Relaxed point defects in Sc3Si5 (P-62m)

Each is one defect in a periodic cell, named by the atoms that it adds and removes. Nearby atoms may have rearranged, and its site needn't be the most stable one. Unless it was free, the lattice is the bulk crystal's, which may come from another functional.

Co in place of one Sc atom (CoSc17Si30), relaxed in PBEsol:
48
Lattice="6.2716 0 -7.6542 -3.1358 5.4313 -7.6542 3.1358 5.4313 7.6542" pbc="T T T"
Si 1.675 5.431 -13.496
Si 3.974 4.075 -9.614
Si 1.642 5.431 -9.594
Si 3.974 6.788 -9.614
Sc 5.065 2.202 -7.658
Sc 2.048 3.482 -7.653
Sc 5.468 5.431 -7.656
Sc 2.048 7.381 -7.653
Sc 5.065 8.661 -7.658
Co -3.076 5.431 -7.648
Si -2.292 4.123 -5.887
Si -2.292 6.74 -5.887
Si 0.027 3.674 -5.817
Si 0.027 7.189 -5.817
Si 3.187 1.788 -5.737
Si 6.34 3.601 -5.721
Si 3.971 4.078 -5.713
Si 1.649 5.431 -5.724
Si 3.971 6.784 -5.713
Si 6.34 7.261 -5.721
Si 3.187 9.075 -5.737
Sc 5.179 1.963 -3.846
Sc 2.045 3.449 -3.836
Sc -0.811 5.431 -3.841
Sc 5.455 5.431 -3.825
Sc 2.045 7.414 -3.836
Sc 5.179 8.899 -3.846
Si 0.069 3.611 -1.93
Si 6.317 3.635 -1.915
Si 3.959 4.027 -1.929
Si 1.632 5.431 -1.924
Si 3.959 6.835 -1.929
Si 6.317 7.228 -1.915
Si 0.069 7.252 -1.93
Si 0.843 1.306 -1.762
Si 3.166 1.759 -1.843
Si 7.948 5.431 -1.815
Si 3.166 9.103 -1.843
Si 0.843 9.557 -1.762
Sc 2.057 3.477 0.004
Sc 5.39 5.431 0.002
Sc 2.057 7.385 0.004
Si 3.962 4.026 1.936
Si 1.622 5.431 1.933
Si 3.962 6.836 1.936
Sc 5.401 5.431 3.843
Sc 2.072 3.487 3.857
Sc 2.072 7.375 3.857

Co in place of one Si atom (CoSc18Si29), relaxed in PBEsol:
48
Lattice="6.2716 0 -7.6542 -3.1358 5.4313 -7.6542 3.1358 5.4313 7.6542" pbc="T T T"
Si 1.595 5.431 -13.392
Si 3.917 4.057 -9.573
Si 1.577 5.431 -9.556
Si 3.917 6.806 -9.573
Sc 1.998 3.43 -7.706
Sc -0.857 5.431 -7.68
Sc 5.365 5.431 -7.651
Sc 1.998 7.433 -7.706
Sc 5.136 1.954 -7.648
Sc 5.136 8.908 -7.648
Si 3.143 1.82 -5.737
Si 6.192 3.622 -5.741
Si 0.152 3.758 -5.742
Si -2.265 4.026 -5.74
Si 3.749 4.17 -5.741
Co 1.724 5.431 -5.744
Si 3.749 6.693 -5.741
Si -2.265 6.836 -5.74
Si 0.152 7.105 -5.742
Si 6.192 7.24 -5.741
Si 3.143 9.043 -5.737
Sc 5.137 1.961 -3.835
Sc 1.99 3.444 -3.772
Sc -0.851 5.431 -3.802
Sc 5.371 5.431 -3.83
Sc 1.99 7.418 -3.772
Sc 5.137 8.902 -3.835
Si 0.781 1.37 -1.921
Si 3.135 1.802 -1.912
Si -0.006 3.62 -1.901
Si 6.276 3.644 -1.929
Si 3.918 4.068 -1.9
Si 1.567 5.431 -1.896
Si 7.868 5.431 -1.94
Si 3.918 6.794 -1.9
Si -0.006 7.243 -1.901
Si 6.276 7.219 -1.929
Si 3.135 9.061 -1.912
Si 0.781 9.493 -1.921
Sc 1.992 3.437 0.031
Sc 5.399 5.431 0.003
Sc 1.992 7.426 0.031
Si 3.923 4.021 1.912
Si 1.496 5.431 1.912
Si 3.923 6.841 1.912
Sc 1.999 3.437 3.795
Sc 5.384 5.431 3.823
Sc 1.999 7.425 3.795
